Relaxed structures: P4mm PbTiO3(100) on P42/nmc HgI2(001)

5 cells of PbTiO3(100) on 4 of HgI2(001), with [012] along [100]; the film is strained by +1.1% and −4.7% in the plane and +1.4% along its normal. The learned potential PET-MAD placed the film on the substrate, for up to three pairs of terminations. DFT then relaxed up to 6 Å on each side of the interface, with the rest of the substrate held and the rest of the film rigid, and the same atoms of each slab alone.

The interface (16 Hg, 32 I, 75 O, 25 Pb and 25 Ti atoms), relaxed in r2SCAN+rVV10:
173
Lattice="8.8052 0 0 0 8.8052 0 0 0 57.6" pbc="T T F"
I 2.215 -0.001 7.247
I 6.618 -0.001 7.247
I 2.215 4.402 7.247
I 6.618 4.402 7.247
Hg 0.015 4.395 9.019
Hg 4.417 4.395 9.019
Hg 0.015 8.798 9.019
Hg 4.417 8.798 9.019
I 0.012 2.2 10.784
I 4.414 2.2 10.784
I 0.012 6.602 10.784
I 4.414 6.602 10.784
I 2.201 0 13.431
I 6.604 0 13.431
I 2.201 4.403 13.431
I 6.604 4.403 13.431
Hg 2.201 2.201 15.201
Hg 6.604 2.201 15.201
Hg 2.201 6.604 15.201
Hg 6.604 6.604 15.201
I 0 2.201 16.971
I 4.403 2.201 16.971
I 0 6.604 16.971
I 4.403 6.604 16.971
I 2.201 0 19.717
I 6.604 0 19.717
I 2.201 4.403 19.717
I 6.604 4.403 19.717
Hg 0 0 21.486
Hg 4.403 0 21.486
Hg 0 4.403 21.486
Hg 4.403 4.403 21.486
I 0 2.201 23.257
I 4.403 2.201 23.257
I 0 6.604 23.257
I 4.403 6.604 23.257
I 6.59 0.031 25.942
I 2.188 4.346 25.921
I 2.194 8.74 25.945
I 6.593 4.494 25.97
Hg 2.821 6.488 27.588
Hg 2.048 2.129 27.696
Hg 6.413 2.282 27.679
Hg 7.198 6.719 27.674
I 8.647 1.878 29.425
I 0.465 6.318 29.421
I 4.8 6.926 29.427
I 4.257 2.449 29.472
Pb 2.642 0.073 32.687
O 8.658 0.454 32.669
Pb 6.248 1.804 32.708
O 3.302 2.25 32.659
Pb 0.957 3.577 32.689
O 6.88 3.99 32.662
Pb 4.482 5.287 32.702
O 1.649 5.738 32.659
Pb 7.924 7.089 32.718
O 5.206 7.461 32.669
O 4.21 0.481 34.507
Ti 8.753 0.673 34.537
O 7.734 2.24 34.549
Ti 3.467 2.442 34.53
O 5.193 3.083 34.536
Ti 7.003 4.204 34.531
O 8.724 4.858 34.547
Ti 1.721 5.969 34.516
Ti 5.224 7.723 34.521
O 1.677 1.313 34.556
O 2.45 4.003 34.576
O 5.98 5.755 34.582
O 3.447 6.617 34.551
O 0.699 7.525 34.554
O 6.958 8.376 34.571
O 8.657 0.458 36.565
Pb 6.178 1.681 36.588
O 3.378 2.21 36.559
Pb 0.898 3.453 36.583
O 6.898 3.971 36.563
Pb 4.417 5.211 36.581
O 1.613 5.744 36.566
Pb 7.941 6.963 36.583
O 5.127 7.509 36.565
Pb 2.656 8.721 36.587
O 4.23 0.477 38.515
Ti 8.768 0.687 38.516
O 1.652 1.331 38.516
O 7.752 2.238 38.515
Ti 3.485 2.448 38.516
O 5.174 3.092 38.516
O 2.469 3.999 38.515
Ti 7.007 4.209 38.516
O 8.697 4.853 38.516
O 5.991 5.76 38.515
Ti 1.724 5.97 38.516
O 3.413 6.614 38.516
O 0.708 7.521 38.515
Ti 5.246 7.731 38.516
O 6.935 8.375 38.516
O 8.641 0.463 40.492
Pb 6.215 1.667 40.493
O 3.358 2.224 40.492
Pb 0.932 3.428 40.493
O 6.88 3.985 40.492
Pb 4.454 5.189 40.493
O 1.597 5.746 40.492
Pb 7.976 6.95 40.493
O 5.119 7.508 40.492
Pb 2.693 8.711 40.493
O 4.23 0.477 42.465
Ti 8.768 0.687 42.466
O 1.652 1.331 42.467
O 7.752 2.238 42.465
Ti 3.485 2.448 42.466
O 5.174 3.092 42.467
O 2.469 3.999 42.465
Ti 7.007 4.209 42.466
O 8.697 4.853 42.467
O 5.991 5.76 42.465
Ti 1.724 5.97 42.466
O 3.413 6.614 42.467
O 0.708 7.521 42.465
Ti 5.246 7.731 42.466
O 6.935 8.375 42.467
O 8.641 0.463 44.442
Pb 6.215 1.667 44.443
O 3.358 2.224 44.442
Pb 0.932 3.428 44.443
O 6.88 3.985 44.442
Pb 4.454 5.189 44.443
O 1.597 5.746 44.442
Pb 7.976 6.95 44.443
O 5.119 7.508 44.442
Pb 2.693 8.711 44.443
O 4.249 0.487 46.39
Ti 8.767 0.686 46.373
O 1.644 1.365 46.403
O 7.771 2.248 46.39
Ti 3.484 2.447 46.373
O 5.166 3.127 46.403
O 2.488 4.009 46.39
Ti 7.006 4.208 46.373
O 8.688 4.887 46.403
O 6.01 5.77 46.39
Ti 1.723 5.969 46.373
O 3.405 6.649 46.403
O 0.727 7.531 46.39
Ti 5.245 7.73 46.373
O 6.927 8.41 46.403
O 8.677 0.489 48.379
O 3.394 2.25 48.379
O 6.916 4.011 48.379
O 1.633 5.772 48.379
O 5.155 7.533 48.379
Pb 6.152 1.606 48.514
Pb 0.869 3.367 48.514
Pb 4.391 5.128 48.514
Pb 7.913 6.889 48.514
Pb 2.63 8.65 48.514
Ti 8.756 0.675 50.204
Ti 3.473 2.436 50.204
Ti 6.995 4.197 50.204
Ti 1.712 5.958 50.204
Ti 5.234 7.719 50.204
O 4.274 0.487 50.341
O 7.797 2.248 50.341
O 2.514 4.009 50.341
O 6.035 5.77 50.341
O 0.752 7.532 50.341
O 1.638 1.369 50.352
O 5.16 3.13 50.352
O 8.683 4.891 50.352
O 3.4 6.652 50.352
O 6.921 8.413 50.352

The strained slab of P4mm PbTiO3(100) alone (75 O, 25 Pb and 25 Ti atoms), relaxed in r2SCAN+rVV10:
125
Lattice="8.8052 0 0 0 8.8052 0 0 0 30.72" pbc="T T F"
O 8.594 0.472 6.52
O 3.277 2.251 6.521
Pb 1.055 3.507 6.54
O 6.837 3.994 6.527
O 1.653 5.694 6.513
O 5.214 7.455 6.519
Pb 2.685 0.053 6.575
Pb 6.287 1.789 6.558
Pb 4.547 5.275 6.554
Pb 7.943 7.094 6.562
Ti 1.724 5.951 8.345
O 4.211 0.472 8.357
Ti 8.752 0.663 8.395
O 1.663 1.302 8.405
O 7.72 2.234 8.407
Ti 3.486 2.432 8.405
O 5.181 3.082 8.412
O 2.435 3.983 8.443
Ti 7.022 4.194 8.391
O 8.716 4.86 8.41
O 5.968 5.743 8.442
O 3.444 6.61 8.4
O 0.696 7.518 8.373
Ti 5.233 7.705 8.376
O 6.96 8.349 8.429
O 8.65 0.446 10.415
O 3.368 2.194 10.414
Pb 0.908 3.455 10.437
O 6.892 3.963 10.421
Pb 4.424 5.208 10.432
O 1.601 5.743 10.422
Pb 7.963 6.948 10.439
O 5.113 7.504 10.419
Pb 6.191 1.675 10.45
Pb 2.668 8.704 10.452
O 4.23 0.471 12.37
Ti 8.768 0.681 12.37
O 1.652 1.325 12.371
O 7.752 2.232 12.37
Ti 3.485 2.442 12.37
O 5.174 3.086 12.371
O 2.469 3.993 12.37
Ti 7.007 4.203 12.37
O 8.696 4.847 12.371
O 5.991 5.754 12.37
Ti 1.724 5.964 12.37
O 3.413 6.608 12.371
O 0.708 7.515 12.37
Ti 5.246 7.725 12.37
O 6.935 8.369 12.371
O 8.641 0.457 14.347
Pb 6.215 1.661 14.348
O 3.358 2.218 14.347
Pb 0.932 3.422 14.348
O 6.88 3.979 14.347
Pb 4.454 5.183 14.348
O 1.597 5.74 14.347
Pb 7.976 6.944 14.348
O 5.119 7.502 14.347
Pb 2.693 8.705 14.348
O 4.23 0.471 16.32
Ti 8.768 0.681 16.321
O 1.652 1.325 16.321
O 7.752 2.232 16.32
Ti 3.485 2.442 16.321
O 5.174 3.086 16.321
O 2.469 3.993 16.32
Ti 7.007 4.203 16.321
O 8.696 4.847 16.321
O 5.991 5.754 16.32
Ti 1.724 5.964 16.321
O 3.413 6.608 16.321
O 0.708 7.515 16.32
Ti 5.246 7.725 16.321
O 6.935 8.369 16.321
O 8.641 0.457 18.297
Pb 6.215 1.661 18.298
O 3.358 2.218 18.297
Pb 0.932 3.422 18.298
O 6.88 3.979 18.297
Pb 4.454 5.183 18.298
O 1.597 5.74 18.297
Pb 7.976 6.944 18.298
O 5.119 7.502 18.297
Pb 2.693 8.705 18.298
O 4.248 0.481 20.245
Ti 8.767 0.68 20.227
O 7.77 2.242 20.245
Ti 3.483 2.441 20.227
O 2.487 4.003 20.245
Ti 7.005 4.202 20.227
O 6.009 5.764 20.245
Ti 1.722 5.963 20.227
O 0.726 7.525 20.245
Ti 5.244 7.724 20.227
O 1.644 1.359 20.258
O 5.166 3.121 20.258
O 8.688 4.882 20.258
O 3.405 6.643 20.258
O 6.927 8.404 20.258
O 8.677 0.483 22.234
O 3.394 2.244 22.234
O 6.916 4.006 22.234
O 1.633 5.767 22.234
O 5.155 7.528 22.234
Pb 6.152 1.6 22.369
Pb 0.868 3.361 22.369
Pb 4.391 5.122 22.369
Pb 7.913 6.883 22.369
Pb 2.629 8.644 22.369
Ti 8.756 0.669 24.059
Ti 3.473 2.43 24.059
Ti 6.995 4.191 24.059
Ti 1.712 5.952 24.059
Ti 5.234 7.713 24.059
O 4.274 0.481 24.195
O 1.638 1.363 24.206
O 7.796 2.243 24.195
O 5.16 3.124 24.206
O 2.513 4.003 24.195
O 8.682 4.885 24.206
O 6.035 5.764 24.195
O 3.399 6.646 24.206
O 0.752 7.526 24.195
O 6.921 8.407 24.206

The interface (16 Hg, 32 I, 75 O, 25 Pb and 25 Ti atoms), relaxed in r2SCAN+rVV10:
173
Lattice="8.8052 0 0 0 8.8052 0 0 0 56" pbc="T T F"
I 2.215 -0.001 6.569
I 6.618 -0.001 6.569
I 2.215 4.402 6.569
I 6.618 4.402 6.569
Hg 0.015 4.395 8.34
Hg 4.417 4.395 8.34
Hg 0.015 8.798 8.34
Hg 4.417 8.798 8.34
I 0.012 2.2 10.105
I 4.414 2.2 10.105
I 0.012 6.602 10.105
I 4.414 6.602 10.105
I 2.201 0 12.752
I 6.604 0 12.752
I 2.201 4.403 12.752
I 6.604 4.403 12.752
Hg 2.201 2.201 14.522
Hg 6.604 2.201 14.522
Hg 2.201 6.604 14.522
Hg 6.604 6.604 14.522
I 0 2.201 16.292
I 4.403 2.201 16.292
I 0 6.604 16.292
I 4.403 6.604 16.292
I 2.201 0 19.038
I 6.604 0 19.038
I 2.201 4.403 19.038
I 6.604 4.403 19.038
Hg 0 0 20.808
Hg 4.403 0 20.808
Hg 0 4.403 20.808
Hg 4.403 4.403 20.808
I 0 2.201 22.578
I 4.403 2.201 22.578
I 0 6.604 22.578
I 4.403 6.604 22.578
I 2.114 8.776 25.248
I 6.505 0.061 25.283
I 2.281 4.33 25.256
I 6.728 4.596 25.319
Hg 6.172 2.451 26.911
Hg 2.721 6.621 26.904
Hg 1.873 2.21 27.046
Hg 7.078 6.933 27.184
I 8.436 1.759 28.652
I 0.452 6.205 28.726
I 4.138 2.118 28.767
I 4.723 6.588 28.802
O 6.418 0.648 31.744
O 2.022 5.069 31.714
O 2.927 7.717 31.704
O 1.165 2.427 31.778
O 7.305 3.303 31.767
O 4.684 4.175 31.755
O 5.564 6.817 31.835
O 0.271 8.579 31.782
O 3.781 1.542 31.852
Ti 8.274 1.735 31.871
Ti 2.982 3.508 31.906
Ti 6.475 5.208 31.94
O 8.172 5.936 31.855
Ti 1.261 7.005 31.873
Ti 4.719 8.75 31.914
Pb 7.418 7.899 33.482
Pb 2.104 0.899 33.599
Pb 5.645 2.601 33.594
Pb 0.36 4.419 33.583
O 8.182 1.556 33.709
O 2.901 3.354 33.727
Pb 3.893 6.17 33.717
O 1.209 6.825 33.71
O 4.659 8.573 33.734
O 6.403 5.024 33.754
O 6.44 0.669 35.712
O 3.769 1.547 35.704
Ti 8.277 1.734 35.727
O 1.158 2.42 35.696
O 7.293 3.305 35.729
Ti 2.992 3.501 35.745
O 4.676 4.186 35.714
O 2.014 5.072 35.73
Ti 6.529 5.253 35.747
O 8.21 5.943 35.687
O 5.522 6.818 35.71
Ti 1.228 7.028 35.735
O 2.928 7.694 35.707
O 0.259 8.594 35.721
Ti 4.766 8.788 35.745
Pb 2.207 0.957 37.674
O 8.155 1.514 37.673
Pb 5.729 2.718 37.674
O 2.872 3.275 37.673
Pb 0.446 4.479 37.674
O 6.394 5.036 37.673
Pb 3.968 6.24 37.674
O 1.111 6.797 37.673
Pb 7.49 8.001 37.674
O 4.633 8.558 37.673
O 6.449 0.621 39.648
O 3.744 1.528 39.646
Ti 8.282 1.738 39.647
O 1.166 2.382 39.648
O 7.266 3.289 39.646
Ti 2.999 3.499 39.647
O 4.688 4.143 39.648
O 1.983 5.05 39.646
Ti 6.521 5.26 39.647
O 8.21 5.904 39.648
O 5.505 6.811 39.646
Ti 1.238 7.021 39.647
O 2.927 7.665 39.648
O 0.222 8.572 39.646
Ti 4.76 8.782 39.647
Pb 2.207 0.957 41.625
O 8.155 1.514 41.623
Pb 5.729 2.718 41.625
O 2.872 3.275 41.623
Pb 0.446 4.479 41.625
O 6.394 5.036 41.623
Pb 3.968 6.24 41.625
O 1.111 6.797 41.623
Pb 7.49 8.001 41.625
O 4.633 8.558 41.623
O 6.449 0.621 43.598
O 3.744 1.528 43.596
Ti 8.282 1.738 43.597
O 1.166 2.382 43.598
O 7.266 3.289 43.596
Ti 2.999 3.499 43.597
O 4.688 4.143 43.598
O 1.983 5.05 43.596
Ti 6.521 5.26 43.597
O 8.21 5.904 43.598
O 5.505 6.811 43.596
Ti 1.238 7.021 43.597
O 2.927 7.665 43.598
O 0.222 8.572 43.596
Ti 4.76 8.782 43.597
Pb 2.19 0.969 45.528
Pb 5.712 2.73 45.528
Pb 0.429 4.491 45.528
Pb 3.951 6.252 45.528
Pb 7.473 8.013 45.528
O 8.16 1.505 45.551
O 2.877 3.266 45.551
O 6.399 5.027 45.551
O 1.115 6.788 45.551
O 4.638 8.55 45.551
O 6.468 0.617 47.552
O 3.719 1.527 47.566
Ti 8.291 1.722 47.582
O 1.185 2.378 47.552
O 7.241 3.288 47.566
Ti 3.007 3.484 47.582
O 4.707 4.139 47.552
O 1.958 5.049 47.566
Ti 6.53 5.245 47.582
O 8.229 5.9 47.552
O 5.48 6.81 47.566
Ti 1.246 7.006 47.582
O 2.946 7.661 47.552
O 0.197 8.571 47.566
Ti 4.769 8.767 47.582
Pb 2.303 1.064 49.416
O 8.131 1.517 49.445
Pb 5.825 2.825 49.416
O 2.848 3.278 49.445
Pb 0.541 4.586 49.416
O 6.37 5.039 49.445
Pb 4.064 6.347 49.416
O 1.087 6.8 49.445
Pb 7.586 8.108 49.416
O 4.609 8.561 49.445

The strained slab of P4mm PbTiO3(100) alone (75 O, 25 Pb and 25 Ti atoms), relaxed in r2SCAN+rVV10:
125
Lattice="8.8052 0 0 0 8.8052 0 0 0 32" pbc="T T F"
O 4.682 4.173 7.137
O 6.444 0.618 7.162
O 3.774 1.524 7.173
O 1.132 2.391 7.23
O 7.311 3.283 7.197
O 2.015 5.031 7.176
O 8.179 5.91 7.235
O 5.557 6.807 7.229
O 2.928 7.687 7.18
O 0.279 8.541 7.218
Ti 8.21 1.7 7.332
Ti 3.024 3.46 7.323
Ti 6.454 5.201 7.342
Ti 1.257 6.956 7.33
Ti 4.73 8.755 7.331
Pb 2.082 0.862 8.931
Pb 0.359 4.35 8.901
Pb 7.41 7.858 8.906
O 2.951 3.307 9.142
Pb 3.886 6.167 9.112
O 4.668 8.592 9.149
O 8.158 1.526 9.155
Pb 5.646 2.619 9.186
O 6.396 5.023 9.164
O 1.188 6.804 9.152
O 6.433 0.656 11.143
O 1.159 2.409 11.125
O 7.276 3.278 11.139
O 4.682 4.15 11.128
O 8.206 5.932 11.136
O 5.521 6.803 11.135
O 2.925 7.677 11.132
O 3.78 1.533 11.15
Ti 8.291 1.706 11.164
Ti 2.977 3.484 11.168
O 2.026 5.056 11.161
Ti 6.535 5.247 11.173
Ti 1.227 7.008 11.162
O 0.256 8.579 11.155
Ti 4.755 8.771 11.172
Pb 2.206 0.938 13.102
O 8.154 1.495 13.101
Pb 5.728 2.699 13.102
O 2.871 3.256 13.101
Pb 0.445 4.46 13.102
O 6.393 5.017 13.101
Pb 3.967 6.221 13.102
O 1.11 6.778 13.101
Pb 7.489 7.982 13.102
O 4.632 8.539 13.101
O 6.448 0.602 15.075
O 3.743 1.509 15.074
Ti 8.281 1.719 15.075
O 1.165 2.363 15.075
O 7.265 3.27 15.074
Ti 2.998 3.48 15.075
O 4.687 4.124 15.075
O 1.982 5.031 15.074
Ti 6.52 5.241 15.075
O 8.209 5.885 15.075
O 5.504 6.792 15.074
Ti 1.237 7.002 15.075
O 2.926 7.646 15.075
O 0.221 8.553 15.074
Ti 4.759 8.763 15.075
Pb 2.206 0.938 17.052
O 8.154 1.495 17.051
Pb 5.728 2.699 17.052
O 2.871 3.256 17.051
Pb 0.445 4.46 17.052
O 6.393 5.017 17.051
Pb 3.967 6.221 17.052
O 1.11 6.778 17.051
Pb 7.489 7.982 17.052
O 4.632 8.539 17.051
O 6.448 0.602 19.026
O 3.743 1.509 19.024
Ti 8.281 1.719 19.025
O 1.165 2.363 19.026
O 7.265 3.27 19.024
Ti 2.998 3.48 19.025
O 4.687 4.124 19.026
O 1.982 5.031 19.024
Ti 6.52 5.241 19.025
O 8.209 5.885 19.026
O 5.504 6.792 19.024
Ti 1.237 7.002 19.025
O 2.926 7.646 19.026
O 0.221 8.553 19.024
Ti 4.759 8.763 19.025
Pb 2.189 0.95 20.956
O 8.158 1.486 20.978
Pb 5.711 2.711 20.956
O 2.875 3.248 20.978
Pb 0.428 4.472 20.956
O 6.397 5.009 20.978
Pb 3.95 6.233 20.956
O 1.114 6.77 20.978
Pb 7.472 7.994 20.956
O 4.636 8.531 20.978
O 6.467 0.598 22.98
O 3.718 1.508 22.994
Ti 8.289 1.704 23.01
O 1.184 2.359 22.98
O 7.24 3.269 22.994
Ti 3.006 3.465 23.01
O 4.706 4.12 22.98
O 1.956 5.03 22.994
Ti 6.528 5.226 23.01
O 8.228 5.881 22.98
O 5.479 6.791 22.994
Ti 1.245 6.987 23.01
O 2.945 7.642 22.98
O 0.195 8.552 22.994
Ti 4.767 8.748 23.01
Pb 2.301 1.045 24.843
Pb 5.823 2.806 24.843
Pb 0.54 4.567 24.843
Pb 4.062 6.328 24.843
Pb 7.584 8.089 24.843
O 8.13 1.498 24.873
O 2.847 3.259 24.873
O 6.369 5.02 24.873
O 1.086 6.781 24.873
O 4.608 8.542 24.873
